Relaxed point defects in Ga7AlO12 (P-1)

Each is one defect in a periodic cell, named by the atoms that it adds and removes. Nearby atoms may have rearranged, and its site needn't be the most stable one. Unless it was free, the lattice is the bulk crystal's, which may come from another functional.

One interstitial P atom (Al6Ga42O72P, charge +3), loosely relaxed in r2SCAN:
121
Lattice="-5.3663 1.8145 7.8772 -6.663 5.2165 -7.8956 -10.4101 -6.9908 -0.017" pbc="T T T"
O -5.859 4.529 -6.872
Al -12.387 0.157 -6.303
Ga -10.41 2.719 -6.318
Ga -7.072 4.946 -5.55
O -8.796 2.492 -5.5
O -14.324 -0.862 -5.439
P -15.379 0.253 -5.029
O -11.546 3.339 -5.019
O -9.383 -0.284 -4.884
O -16.772 -0.436 -4.71
O -12.152 0.59 -4.516
Ga -12.962 2.316 -4.327
Ga -5.602 2.194 -4.226
Ga -13.996 -2.24 -4.128
O -6.837 3.847 -4.102
O -14.867 1.003 -3.728
O -7.311 1.308 -3.73
Ga -10.566 0.253 -3.58
Ga -8.566 2.935 -3.615
Ga -18.117 0.265 -3.488
O -9.434 4.669 -3.458
O -12.353 -2.296 -3.414
O -15.193 -1.591 -2.905
O -7.706 -1.512 -2.941
O -10.017 1.882 -2.927
O -2.507 1.938 -2.906
O -12.779 2.704 -2.455
O -5.284 2.702 -2.365
Ga -9.143 -2.577 -2.277
Ga -7.137 0.123 -2.324
Ga -16.664 -2.619 -2.211
O -17.916 -0.938 -2.124
O -10.367 -0.942 -2.124
Ga -14.632 -0.045 -2.111
O -10.872 -3.417 -1.726
O -20.471 -0.227 -1.663
O -7.973 3.53 -1.703
Al -9.145 5.113 -1.663
Ga -14.048 -4.463 -1.598
Al -12.023 -1.841 -1.626
Ga -11.142 2.495 -1.611
O -5.547 -0.256 -1.482
O -12.934 -0.197 -1.541
O -8.288 0.65 -0.993
O -15.848 0.723 -1.012
O -10.573 4.14 -0.999
O -13.46 -2.839 -0.942
Ga -10.894 -4.753 -0.46
O -16.304 -2.023 -0.401
Ga -15.223 2.357 -0.42
O -13.36 4.933 -0.45
O -8.673 -2.155 -0.263
Ga -2.278 -0.409 -0.3
Ga -9.758 -0.328 -0.257
Ga -7.803 2.289 -0.307
Ga -17.267 -0.361 -0.243
O -10.974 1.325 -0.166
O -3.455 1.328 -0.165
O -18.54 1.373 -0.108
O -9.154 -4.985 0.1
Ga -20.247 0.359 0.123
Ga -6.796 -2.048 0.179
O -18.998 -1.265 0.174
O -11.451 -1.304 0.155
O -3.964 -1.318 0.151
Ga -12.672 0.389 0.308
Ga -5.15 0.458 0.293
Ga -11.718 4.674 0.337
Ga -14.665 -2.309 0.366
O -13.616 2.07 0.399
O -6.126 2.116 0.424
O -16.364 2.914 0.903
O -11.851 -4.174 0.999
O -14.164 -0.65 0.993
O -8.972 2.876 0.976
O -6.573 -0.538 1.088
Ga -8.773 -3.501 1.189
O -1.954 0.211 1.549
O -9.428 0.258 1.541
O -6.862 -3.395 1.562
Ga -11.521 -2.464 1.587
O -16.99 0.276 1.568
Ga -8.399 4.499 1.605
Al -13.303 -5.145 1.658
O -14.464 -3.538 1.738
Al -10.376 1.871 1.669
O -11.555 3.457 1.736
O -12.02 0.953 2.163
O -4.496 0.969 2.178
O -9.834 -2.45 2.332
Ga -15.321 -0.076 2.308
Ga -13.292 2.57 2.253
Ga -5.812 2.577 2.276
O -17.166 -2.71 2.381
Ga -7.83 -0.085 2.353
O -19.949 -1.906 2.906
O -12.534 -1.838 2.939
O -7.238 1.517 3.025
O -12.926 -4.648 3.421
O -10.033 2.338 3.457
Ga -13.91 -2.956 3.642
Ga -4.355 -0.264 3.563
Ga -11.927 -0.228 3.593
O -7.681 -1.451 3.659
O -15.157 -1.292 3.727
O -15.591 -3.862 4.138
Ga -16.832 -2.203 4.22
Ga -9.463 -2.132 4.202
Ga -8.418 2.124 4.294
O -10.29 -0.446 4.393
O -5.596 0.236 4.831
O -10.805 -3.308 4.94
O -13.549 -2.431 5.469
Ga -5.052 1.853 5.504
Ga -7.011 -0.79 5.6
O -8.295 0.871 5.679
O -8.737 -1.657 6.058
Al -9.881 0 6.157
Ga -11.934 -2.692 6.279
O -11.23 -1.081 6.796
O -6.239 2.411 6.789

One interstitial P atom (Al6Ga42O72P, charge +5), loosely relaxed in r2SCAN:
121
Lattice="-5.3663 1.8145 7.8772 -6.663 5.2165 -7.8956 -10.4101 -6.9908 -0.017" pbc="T T T"
Ga -10.679 2.688 -6.369
Al -12.534 0.076 -6.29
O -13.68 1.658 -6.207
O -14.248 -0.904 -5.747
O -8.919 2.785 -5.522
Ga -16.075 -1.845 -5.255
O -14.699 -3.458 -4.989
O -16.84 -0.199 -5.032
O -11.724 3.268 -5
P -8.515 4.207 -5.039
O -9.42 -0.177 -4.88
O -12.305 0.444 -4.461
O -7.086 4.051 -4.463
Ga -13.69 -1.92 -4.291
Ga -13.157 2.223 -4.257
Ga -5.504 2.144 -4.241
O -14.84 1.354 -3.795
O -9.42 4.603 -3.838
Ga -17.997 0.277 -3.678
O -7.264 1.273 -3.745
Ga -10.721 0.196 -3.599
O -12.26 -2.319 -3.38
O -15.245 -1.499 -3.239
O -10.282 1.918 -3.013
O -2.579 1.931 -2.934
Ga -8.538 2.205 -2.786
O -5.334 2.806 -2.453
Ga -14.663 0.127 -2.4
O -12.888 2.729 -2.399
Ga -9.155 -2.573 -2.268
O -17.894 -1.002 -2.28
Ga -7.051 -0.057 -2.278
Ga -16.575 -2.493 -2.169
O -10.437 -0.897 -2.142
O -10.872 -3.443 -1.691
O -20.415 -0.209 -1.693
O -7.951 3.57 -1.683
Ga -14.072 -4.489 -1.591
Al -12.05 -1.855 -1.592
O -13.049 -0.231 -1.589
Ga -11.295 2.546 -1.572
Al -9.074 5.188 -1.575
O -5.427 -0.177 -1.547
O -8.316 0.918 -1.263
O -15.791 0.701 -1.062
O -10.542 4.168 -1.062
O -13.532 -2.837 -0.994
O -8.746 -1.906 -0.502
O -16.263 -1.988 -0.405
Ga -2.267 -0.389 -0.379
Ga -15.256 2.337 -0.398
O -13.346 4.973 -0.441
Ga -10.731 -4.714 -0.337
Ga -17.203 -0.298 -0.253
Ga -9.799 -0.325 -0.329
O -18.438 1.358 -0.21
O -11.009 1.351 -0.189
O -3.425 1.291 -0.127
Ga -7.759 2.339 -0.147
O -18.906 -1.265 0.12
Ga -20.158 0.474 0.08
O -11.496 -1.292 0.164
O -3.964 -1.302 0.161
O -9.041 -4.88 0.347
Ga -7.163 -2.287 0.323
Ga -12.722 0.37 0.251
Ga -5.166 0.361 0.309
Ga -11.686 4.769 0.313
Ga -14.613 -2.259 0.381
O -13.63 2.099 0.426
O -6.088 2.082 0.429
O -21.559 -0.571 0.871
O -11.912 -4.172 0.964
O -14.162 -0.613 1.041
O -6.655 -0.643 0.984
O -16.423 2.831 0.965
O -9.017 2.984 0.983
O -9.375 0.327 1.419
Ga -11.36 -2.516 1.573
O -16.99 0.234 1.604
Al -10.378 1.872 1.623
Ga -8.434 4.615 1.638
Al -13.358 -5.06 1.667
O -14.513 -3.524 1.738
O -1.986 0.002 1.734
O -11.59 3.53 1.761
Ga -8.788 -4.287 2.175
O -4.523 0.936 2.153
O -11.986 0.957 2.151
O -9.689 -2.622 2.323
Ga -7.828 -0.103 2.304
Ga -13.235 2.482 2.253
Ga -5.824 2.618 2.286
O -17.237 -2.703 2.43
Ga -15.312 -0.044 2.356
O -12.469 -1.898 2.884
O -7.214 1.499 2.993
O -12.967 -4.669 3.422
O -9.988 2.339 3.406
Ga -11.897 -0.295 3.544
Ga -4.623 -0.291 3.508
Ga -13.869 -2.949 3.657
O -15.139 -1.296 3.736
O -7.689 -1.305 3.714
O -15.602 -3.863 4.141
Ga -9.407 -2.205 4.218
Ga -16.806 -2.251 4.292
Ga -8.383 2.085 4.28
O -10.306 -0.502 4.419
O -13.101 0.299 4.807
O -10.811 -3.314 4.918
O -5.574 0.247 4.925
O -13.564 -2.439 5.49
Ga -5.019 1.89 5.54
Ga -7.085 -0.763 5.606
O -8.303 0.871 5.689
O -8.797 -1.624 6.145
Ga -11.9 -2.647 6.23
Al -9.931 -0.044 6.192
O -16.594 -4.519 6.831
O -11.345 -1.02 6.903

One interstitial P atom (Al6Ga42O72P, atomic moments summing to 0.7 μB), loosely relaxed in r2SCAN:
121
Lattice="-5.3663 1.8145 7.8772 -6.663 5.2165 -7.8956 -10.4101 -6.9908 -0.017" pbc="T T T"
O -5.845 4.53 -6.888
Ga -10.449 2.699 -6.354
Al -12.471 0.055 -6.304
O -14.116 -0.838 -5.772
Ga -15.439 0.78 -5.672
Ga -17.409 -1.871 -5.608
O -8.83 2.492 -5.518
O -11.589 3.356 -5.066
O -16.868 -0.266 -4.929
O -9.371 -0.281 -4.796
O -12.139 0.56 -4.529
Ga -13.119 2.279 -4.541
Ga -13.986 -2.027 -4.339
Ga -5.57 2.269 -4.283
O -6.828 3.909 -4.176
O -14.823 1.323 -3.891
O -7.25 1.345 -3.744
Ga -8.505 3.016 -3.686
Ga -18.019 0.314 -3.624
Ga -10.593 0.306 -3.571
O -12.403 -2.316 -3.462
O -9.477 4.681 -3.438
O -15.176 -1.454 -3.059
O -7.713 -1.49 -2.996
O -9.854 1.893 -2.94
O -2.499 1.936 -2.929
Ga -14.61 0.175 -2.362
O -5.266 2.772 -2.425
Ga -16.593 -2.506 -2.314
Ga -9.164 -2.532 -2.296
Ga -7.167 0.13 -2.328
P -12.649 2.67 -2.338
O -17.891 -0.909 -2.224
O -10.451 -0.901 -2.155
O -10.875 -3.427 -1.748
Al -12.059 -1.879 -1.656
O -13.779 1.863 -1.693
O -7.923 3.575 -1.742
Al -9.073 5.227 -1.679
Ga -14.057 -4.486 -1.63
O -5.531 -0.19 -1.554
O -20.433 -0.147 -1.595
O -13.032 -0.364 -1.511
Ga -10.615 2.511 -1.393
O -15.854 0.699 -1.076
O -13.458 -2.898 -0.962
O -8.316 0.726 -1.015
O -10.415 4.255 -0.9
O -16.268 -2.035 -0.465
O -8.809 -2.026 -0.455
O -13.356 5.024 -0.499
Ga -10.734 -4.669 -0.372
Ga -15.239 2.332 -0.425
Ga -7.713 2.344 -0.355
Ga -9.765 -0.378 -0.258
Ga -17.206 -0.336 -0.303
Ga -2.273 -0.316 -0.284
O -3.485 1.318 -0.18
O -18.459 1.364 -0.21
O -10.941 1.269 -0.084
O -18.898 -1.254 0.139
O -3.969 -1.293 0.131
O -11.458 -1.322 0.177
Ga -14.63 -2.292 0.317
Ga -7.161 -2.265 0.278
Ga -20.154 0.398 0.256
Ga -12.732 0.374 0.27
Ga -5.18 0.359 0.28
Ga -11.733 4.711 0.317
O -9.098 -4.957 0.4
O -6.104 2.058 0.422
O -13.735 1.991 0.634
O -16.435 2.902 0.892
O -8.951 2.855 0.927
O -11.892 -4.145 0.959
O -14.132 -0.693 1.049
O -6.643 -0.664 1.006
O -16.915 0.25 1.523
Al -13.305 -5.127 1.644
O -7.015 -3.544 1.624
Ga -11.347 -2.504 1.596
O -9.448 0.219 1.563
O -1.979 0.216 1.553
Ga -8.399 4.507 1.562
O -14.477 -3.532 1.712
Al -10.382 1.839 1.681
O -11.55 3.465 1.693
O -11.994 0.955 2.198
O -4.516 0.954 2.151
O -9.698 -2.721 2.348
Ga -15.286 -0.033 2.313
Ga -7.809 -0.042 2.274
Ga -13.283 2.568 2.338
Ga -5.778 2.591 2.26
O -17.174 -2.73 2.356
O -12.453 -1.886 2.921
O -19.913 -1.842 2.863
O -7.22 1.541 2.984
O -12.966 -4.648 3.427
O -10.007 2.394 3.405
Ga -4.376 -0.255 3.549
Ga -13.886 -2.937 3.623
Ga -11.911 -0.259 3.585
O -15.149 -1.284 3.711
O -7.709 -1.259 3.667
O -15.587 -3.839 4.122
Ga -16.847 -2.181 4.196
Ga -9.389 -2.205 4.201
Ga -8.409 2.165 4.232
O -10.304 -0.492 4.409
O -5.568 0.339 4.838
O -10.82 -3.27 4.927
O -13.581 -2.421 5.473
Ga -7.169 -0.509 5.5
Ga -4.987 1.942 5.546
O -8.352 0.979 5.67
O -8.825 -1.53 6.125
Al -9.981 -0.006 6.185
Ga -11.935 -2.668 6.255
O -16.595 -4.482 6.809
O -11.377 -1.019 6.861

One interstitial P atom (Al6Ga42O72P, charge +2, atomic moments summing to 0.7 μB), loosely relaxed in r2SCAN:
121
Lattice="-5.3663 1.8145 7.8772 -6.663 5.2165 -7.8956 -10.4101 -6.9908 -0.017" pbc="T T T"
O -11.082 1.069 -6.94
O -5.825 4.545 -6.876
Al -12.505 0.022 -6.295
Ga -10.507 2.707 -6.309
O -13.682 1.66 -6.216
O -14.13 -0.856 -5.779
Ga -15.428 0.781 -5.652
Ga -17.399 -1.852 -5.605
O -8.849 2.456 -5.551
O -16.851 -0.252 -4.91
O -9.394 -0.217 -4.949
O -11.616 3.292 -4.945
O -12.135 0.495 -4.565
Ga -13.994 -2.071 -4.375
Ga -13.098 2.185 -4.403
Ga -5.571 2.264 -4.254
O -6.834 3.898 -4.181
O -14.813 1.323 -3.807
O -7.265 1.352 -3.734
Ga -8.544 3.05 -3.732
Ga -18.018 0.332 -3.622
Ga -10.601 0.346 -3.59
O -12.419 -2.34 -3.485
O -9.449 4.73 -3.472
O -15.167 -1.501 -3.079
O -7.75 -1.436 -3.056
O -9.944 1.974 -2.976
O -2.552 1.918 -2.938
O -12.678 1.871 -2.52
Ga -14.571 0.101 -2.399
O -5.304 2.746 -2.394
Ga -16.6 -2.512 -2.341
Ga -9.186 -2.506 -2.32
Ga -7.185 0.139 -2.307
O -17.878 -0.911 -2.229
O -10.45 -0.885 -2.192
O -10.886 -3.412 -1.76
Al -12.068 -1.899 -1.7
O -8 3.544 -1.737
Al -9.094 5.289 -1.714
Ga -14.07 -4.497 -1.609
O -20.44 -0.098 -1.606
O -13.058 -0.38 -1.484
O -5.569 -0.185 -1.521
P -12.79 2.799 -1.316
Ga -10.121 2.516 -1.244
O -11.251 -6.251 -1.063
O -15.807 0.651 -1.128
O -13.47 -2.899 -0.961
O -8.369 0.825 -1.041
O -10.438 4.301 -0.982
O -16.293 -2.074 -0.479
O -8.78 -2.002 -0.483
Ga -15.556 2.321 -0.51
Ga -10.725 -4.64 -0.366
O -13.393 5.161 -0.377
Ga -17.22 -0.375 -0.329
Ga -7.575 2.37 -0.343
Ga -9.731 -0.393 -0.243
Ga -2.288 -0.241 -0.218
O -18.441 1.37 -0.229
O -10.912 1.25 -0.134
O -3.501 1.316 -0.146
O -13.649 2.092 -0.13
O -18.915 -1.256 0.119
O -11.431 -1.349 0.18
O -4.015 -1.304 0.173
Ga -20.161 0.422 0.247
Ga -14.65 -2.308 0.321
Ga -7.167 -2.297 0.32
Ga -12.65 0.184 0.285
Ga -5.181 0.32 0.338
Ga -11.717 4.751 0.286
O -9.085 -4.921 0.404
O -6.041 2.046 0.469
O -8.999 2.852 0.804
O -11.887 -4.139 0.974
O -6.677 -0.68 1.043
O -14.185 -0.645 1.002
O -16.927 0.229 1.477
Ga -8.415 4.498 1.53
Ga -11.324 -2.527 1.629
O -9.454 0.198 1.599
O -1.986 0.25 1.611
O -11.611 3.434 1.64
Al -13.309 -5.113 1.689
O -14.486 -3.521 1.734
Al -10.39 1.822 1.651
O -12.108 0.966 2.083
O -4.528 0.936 2.207
O -17.208 -2.766 2.343
Ga -15.329 -0.049 2.315
Ga -5.785 2.558 2.318
O -9.659 -2.7 2.371
Ga -7.817 -0.118 2.365
Ga -13.245 2.605 2.402
O -19.937 -1.885 2.84
O -12.467 -1.845 2.886
O -7.262 1.51 3.003
O -12.964 -4.605 3.446
O -10.051 2.372 3.371
Ga -13.901 -2.913 3.611
Ga -4.415 -0.282 3.611
Ga -11.926 -0.235 3.563
O -15.174 -1.28 3.695
O -7.599 -1.336 3.797
O -15.614 -3.835 4.128
Ga -16.878 -2.213 4.192
Ga -9.391 -2.194 4.217
Ga -8.459 2.13 4.249
O -10.316 -0.469 4.393
O -10.825 -3.253 4.944
O -5.578 0.318 4.912
O -13.609 -2.383 5.448
Ga -7.147 -0.505 5.621
Ga -5.02 1.957 5.566
O -8.394 0.949 5.693
O -8.867 -1.578 6.106
Ga -11.989 -2.658 6.24
Al -10.019 0.014 6.191
O -11.391 -1.027 6.872

One interstitial P atom (Al6Ga42O72P, charge +4, atomic moments summing to 0.7 μB), loosely relaxed in r2SCAN:
121
Lattice="-5.3663 1.8145 7.8772 -6.663 5.2165 -7.8956 -10.4101 -6.9908 -0.017" pbc="T T T"
O -11.098 1.061 -6.934
Al -12.531 0.057 -6.281
Ga -10.532 2.698 -6.323
O -14.155 -0.81 -5.745
Ga -15.456 0.816 -5.704
Ga -17.369 -1.846 -5.627
O -8.853 2.488 -5.603
O -14.552 -3.667 -4.99
O -11.636 3.327 -4.989
O -16.821 -0.255 -4.888
O -12.159 0.598 -4.486
Ga -13.138 2.299 -4.473
Ga -13.969 -2.027 -4.357
Ga -5.569 2.293 -4.214
O -6.818 3.926 -4.164
O -14.805 1.397 -3.829
O -7.283 1.369 -3.79
Ga -8.526 3.067 -3.828
Ga -18.045 0.313 -3.636
Ga -10.51 0.361 -3.645
O -9.42 4.738 -3.484
O -12.4 -2.285 -3.439
O -15.141 -1.508 -3.014
O -7.749 -1.426 -3
O -9.938 2.026 -3.018
O -2.521 1.958 -2.886
Ga -14.907 0.18 -2.474
O -12.822 2.566 -2.366
Ga -9.136 -2.573 -2.304
Ga -16.627 -2.495 -2.325
Ga -7.174 0.195 -2.336
O -5.321 2.77 -2.343
O -17.883 -0.907 -2.214
O -10.472 -0.854 -2.152
P -12.128 1.308 -1.92
O -10.864 -3.419 -1.72
Al -12.007 -1.947 -1.669
O -8.022 3.524 -1.691
Al -9.136 5.305 -1.714
Ga -14.063 -4.445 -1.581
O -20.453 -0.1 -1.621
O -13.099 0.118 -1.594
O -5.578 -0.183 -1.518
Ga -9.774 2.601 -1.255
O -8.422 0.909 -1.054
O -10.528 4.249 -1.078
O -13.509 -2.759 -0.984
O -15.83 0.702 -1.021
O -11.243 1.44 -0.625
O -16.364 -2.082 -0.45
O -8.794 -2.027 -0.471
O -13.365 4.956 -0.466
Ga -10.758 -4.7 -0.363
Ga -15.295 2.341 -0.36
Ga -9.723 -0.432 -0.3
Ga -2.256 -0.355 -0.258
Ga -17.269 -0.348 -0.28
Ga -7.473 2.397 -0.29
O -18.475 1.346 -0.199
O -3.474 1.324 -0.16
O -18.964 -1.273 0.119
O -11.553 -1.204 0.142
O -3.994 -1.31 0.158
Ga -20.195 0.405 0.249
Ga -7.135 -2.272 0.28
Ga -5.145 0.32 0.331
Ga -11.706 4.669 0.267
O -9.116 -4.95 0.394
Ga -14.741 -2.368 0.352
O -13.66 1.97 0.435
O -5.965 2.063 0.495
Ga -12.821 0.249 0.615
O -9.028 2.85 0.766
O -11.914 -4.104 0.938
O -14.3 -0.723 1.039
O -6.712 -0.635 0.994
O -11.204 6.304 0.977
O -9.504 0.308 1.45
Ga -11.364 -2.489 1.595
O -17.005 0.227 1.553
O -1.949 0.225 1.556
Ga -8.425 4.517 1.556
Al -13.305 -5.144 1.653
O -7.038 -3.531 1.656
O -11.523 3.418 1.665
O -14.487 -3.543 1.754
Al -10.344 1.911 1.834
O -4.514 0.913 2.202
O -11.959 0.953 2.173
Ga -13.288 2.618 2.23
O -9.696 -2.663 2.338
Ga -7.862 -0.076 2.306
O -17.211 -2.768 2.352
Ga -15.407 -0.074 2.365
Ga -5.769 2.539 2.361
O -12.491 -1.816 2.869
O -14.725 1.535 2.968
O -7.313 1.541 2.968
O -12.962 -4.628 3.415
O -9.99 2.417 3.493
Ga -13.885 -2.947 3.618
Ga -4.398 -0.289 3.616
O -15.182 -1.299 3.742
O -7.642 -1.3 3.727
Ga -11.917 -0.262 3.651
O -15.615 -3.855 4.147
Ga -16.876 -2.207 4.201
Ga -9.401 -2.193 4.217
Ga -8.384 2.136 4.342
O -10.278 -0.478 4.419
O -10.797 -3.29 4.938
O -5.616 0.275 4.878
O -13.544 -2.405 5.44
Ga -7.11 -0.651 5.604
Ga -5.037 1.9 5.557
O -8.344 0.904 5.723
O -8.742 -1.644 6.125
Al -9.974 0.005 6.209
Ga -11.927 -2.691 6.261
O -16.618 -4.504 6.818
O -11.35 -1.041 6.867

One interstitial S atom (Al6Ga42O72S, charge -2), loosely relaxed in r2SCAN:
121
Lattice="-5.3663 1.8145 7.8772 -6.663 5.2165 -7.8956 -10.4101 -6.9908 -0.017" pbc="T T T"
O -16.175 -2.455 -6.857
Al -12.505 0.074 -6.251
Ga -10.557 2.638 -6.317
S -8.383 3.227 -5.851
O -14.116 -0.838 -5.747
Ga -17.422 -1.897 -5.594
Ga -15.417 0.792 -5.639
O -9.772 1.356 -5.194
O -11.681 3.359 -5.028
O -16.821 -0.273 -4.879
O -12.189 0.511 -4.45
Ga -13.987 -2.041 -4.33
Ga -13.047 2.238 -4.273
Ga -5.586 2.261 -4.253
O -6.676 3.98 -4.032
Ga -10.421 0.35 -3.752
O -14.771 1.374 -3.759
O -7.298 1.336 -3.735
Ga -18.007 0.313 -3.609
Ga -8.541 2.997 -3.576
O -12.377 -2.321 -3.491
O -9.484 4.71 -3.392
O -15.117 -1.463 -3.004
O -7.568 -1.575 -2.821
O -9.906 1.913 -2.76
Ga -14.578 0.156 -2.36
O -5.264 2.735 -2.373
O -12.734 2.784 -2.431
Ga -16.579 -2.514 -2.278
Ga -9.153 -2.52 -2.287
Ga -7.114 0.124 -2.322
O -17.904 -0.878 -2.178
O -10.404 -0.879 -2.211
O -10.873 -3.408 -1.755
Ga -14.021 -4.451 -1.665
Al -12.025 -1.786 -1.723
O -7.923 3.607 -1.698
O -20.468 -0.178 -1.579
O -12.965 -0.162 -1.566
O -5.468 -0.157 -1.585
Ga -11.114 2.57 -1.585
Al -9.127 5.183 -1.628
O -13.457 -2.806 -1.055
O -15.775 0.719 -1.083
O -6.008 -2.805 -1.01
O -8.245 0.69 -0.997
O -10.544 4.192 -0.924
O -13.232 5.113 -0.633
O -16.257 -1.999 -0.454
O -8.833 -2.027 -0.414
Ga -15.298 2.348 -0.381
Ga -10.758 -4.657 -0.347
Ga -17.224 -0.311 -0.328
Ga -9.753 -0.307 -0.342
Ga -2.252 -0.308 -0.321
Ga -7.774 2.337 -0.35
O -18.494 1.332 -0.217
O -10.984 1.358 -0.163
O -3.505 1.379 -0.217
O -3.984 -1.282 0.113
O -11.452 -1.247 0.133
O -18.907 -1.283 0.154
Ga -20.177 0.409 0.248
Ga -14.603 -2.299 0.282
Ga -7.17 -2.284 0.318
Ga -12.676 0.389 0.276
Ga -5.169 0.38 0.255
O -9.122 -4.944 0.43
O -13.677 2.045 0.439
O -6.136 2.059 0.43
Ga -11.748 4.723 0.405
O -16.636 2.923 0.721
O -11.922 -3.958 0.893
O -14.121 -0.688 0.976
O -6.638 -0.66 0.994
O -8.933 2.863 0.971
O -1.795 0.561 1.349
O -9.44 0.237 1.521
O -16.884 0.281 1.501
Al -13.286 -5.026 1.589
Ga -11.298 -2.396 1.588
Ga -8.382 4.503 1.592
O -14.481 -3.518 1.685
O -7.041 -3.538 1.706
Al -10.378 1.872 1.652
O -11.487 3.415 1.726
O -4.457 0.948 2.125
O -11.98 0.936 2.155
Ga -15.296 -0.178 2.303
Ga -7.805 -0.08 2.287
Ga -13.397 2.479 2.324
Ga -5.781 2.568 2.257
O -17.143 -2.722 2.355
O -9.69 -2.719 2.399
O -19.883 -1.871 2.909
O -12.451 -1.849 2.915
O -7.242 1.53 2.97
O -14.427 1.061 3.253
O -12.925 -4.61 3.398
O -10.024 2.357 3.438
Ga -4.36 -0.274 3.532
Ga -13.87 -2.949 3.645
Ga -11.924 -0.228 3.602
O -15.147 -1.399 3.72
O -7.665 -1.293 3.703
O -15.565 -3.902 4.099
Ga -16.833 -2.227 4.224
Ga -9.365 -2.192 4.238
Ga -8.423 2.097 4.263
O -10.287 -0.503 4.42
O -5.576 0.313 4.772
O -7.871 3.726 4.913
O -10.803 -3.269 4.958
O -13.571 -2.436 5.492
Ga -7.011 -0.723 5.536
Ga -5.021 1.878 5.54
O -8.31 0.899 5.664
O -8.736 -1.61 6.126
Al -9.935 0.004 6.198
Ga -11.921 -2.644 6.276
O -16.611 -4.419 6.729

One interstitial S atom (Al6Ga42O72S), loosely relaxed in r2SCAN:
121
Lattice="-5.3663 1.8145 7.8772 -6.663 5.2165 -7.8956 -10.4101 -6.9908 -0.017" pbc="T T T"
O -5.788 4.525 -6.839
Ga -10.666 2.726 -6.378
Al -12.504 0.062 -6.247
O -13.686 1.663 -6.189
S -8.777 4.026 -5.914
O -14.131 -0.836 -5.722
Ga -15.411 0.799 -5.636
Ga -17.236 -1.905 -5.472
O -9.103 2.195 -5.278
O -14.576 -3.675 -4.958
O -11.701 3.335 -5.004
O -9.362 -0.351 -4.838
O -16.829 -0.251 -4.847
O -12.125 0.574 -4.484
Ga -13.993 -2.052 -4.307
Ga -13.08 2.247 -4.26
Ga -5.6 2.236 -4.195
O -6.779 3.872 -4.001
O -14.774 1.35 -3.757
O -7.306 1.326 -3.691
Ga -18.054 0.288 -3.577
Ga -10.54 0.32 -3.595
O -12.393 -2.312 -3.464
Ga -8.546 2.951 -3.472
O -9.528 4.619 -3.274
O -15.181 -1.492 -3.016
O -7.729 -1.517 -2.992
O -10.003 1.891 -2.807
Ga -14.628 0.125 -2.352
O -12.77 2.772 -2.419
Ga -9.176 -2.554 -2.273
Ga -7.177 0.093 -2.309
O -5.266 2.732 -2.343
Ga -16.606 -2.552 -2.222
O -17.914 -0.914 -2.159
O -10.441 -0.91 -2.178
O -10.891 -3.432 -1.751
Al -12.057 -1.814 -1.683
Ga -14.021 -4.451 -1.643
O -20.467 -0.18 -1.567
O -12.996 -0.179 -1.572
O -5.531 -0.19 -1.6
Ga -11.155 2.577 -1.567
O -7.938 3.568 -1.637
Al -9.147 5.165 -1.574
O -15.787 0.724 -1.058
O -13.478 -2.811 -1.012
O -6.024 -2.841 -0.99
O -8.314 0.687 -1
O -10.573 4.176 -0.876
O -13.318 5.044 -0.619
Ga -2.294 -0.326 -0.47
Ga -10.755 -4.695 -0.366
O -16.264 -1.994 -0.424
O -8.837 -2.032 -0.431
Ga -15.269 2.362 -0.403
Ga -17.233 -0.319 -0.307
Ga -9.781 -0.329 -0.301
Ga -7.814 2.3 -0.288
O -3.506 1.325 -0.222
O -18.479 1.351 -0.191
O -11.012 1.359 -0.147
O -4.061 -1.31 0.03
O -18.935 -1.276 0.17
O -11.479 -1.266 0.151
Ga -5.213 0.369 0.239
Ga -14.617 -2.267 0.323
Ga -7.194 -2.301 0.328
Ga -20.171 0.41 0.253
Ga -12.707 0.396 0.262
O -9.129 -4.961 0.442
O -6.156 2.044 0.439
O -13.657 2.084 0.428
Ga -11.805 4.745 0.374
O -11.927 -4.032 0.894
O -16.478 2.877 0.893
O -6.662 -0.675 1
O -14.138 -0.645 1.022
O -8.992 2.876 0.998
O -1.761 0.527 1.336
O -16.946 0.248 1.525
O -9.468 0.236 1.539
Al -13.322 -5.038 1.595
Ga -11.314 -2.453 1.58
Ga -8.415 4.514 1.614
O -14.494 -3.523 1.693
Al -10.409 1.871 1.656
O -11.641 3.495 1.762
O -4.463 0.932 2.118
O -12.027 0.955 2.173
Ga -15.331 -0.097 2.314
Ga -7.826 -0.089 2.296
Ga -13.3 2.51 2.299
Ga -5.8 2.566 2.262
O -17.175 -2.727 2.369
O -9.693 -2.73 2.385
O -12.459 -1.88 2.899
O -7.254 1.524 2.964
O -12.956 -4.645 3.404
O -10.057 2.367 3.421
Ga -4.315 -0.3 3.532
Ga -13.885 -2.947 3.628
Ga -11.932 -0.26 3.581
O -15.149 -1.318 3.712
O -7.693 -1.314 3.697
O -15.575 -3.87 4.097
Ga -16.843 -2.212 4.217
Ga -9.39 -2.222 4.235
Ga -8.438 2.12 4.229
O -10.329 -0.533 4.411
O -5.567 0.298 4.766
O -7.885 3.731 4.92
O -10.829 -3.293 4.957
O -13.585 -2.438 5.48
Ga -7.026 -0.733 5.504
Ga -4.999 1.873 5.504
O -8.344 0.89 5.615
O -8.777 -1.617 6.11
Al -9.981 -0.017 6.158
Ga -11.943 -2.665 6.272
O -16.601 -4.466 6.717
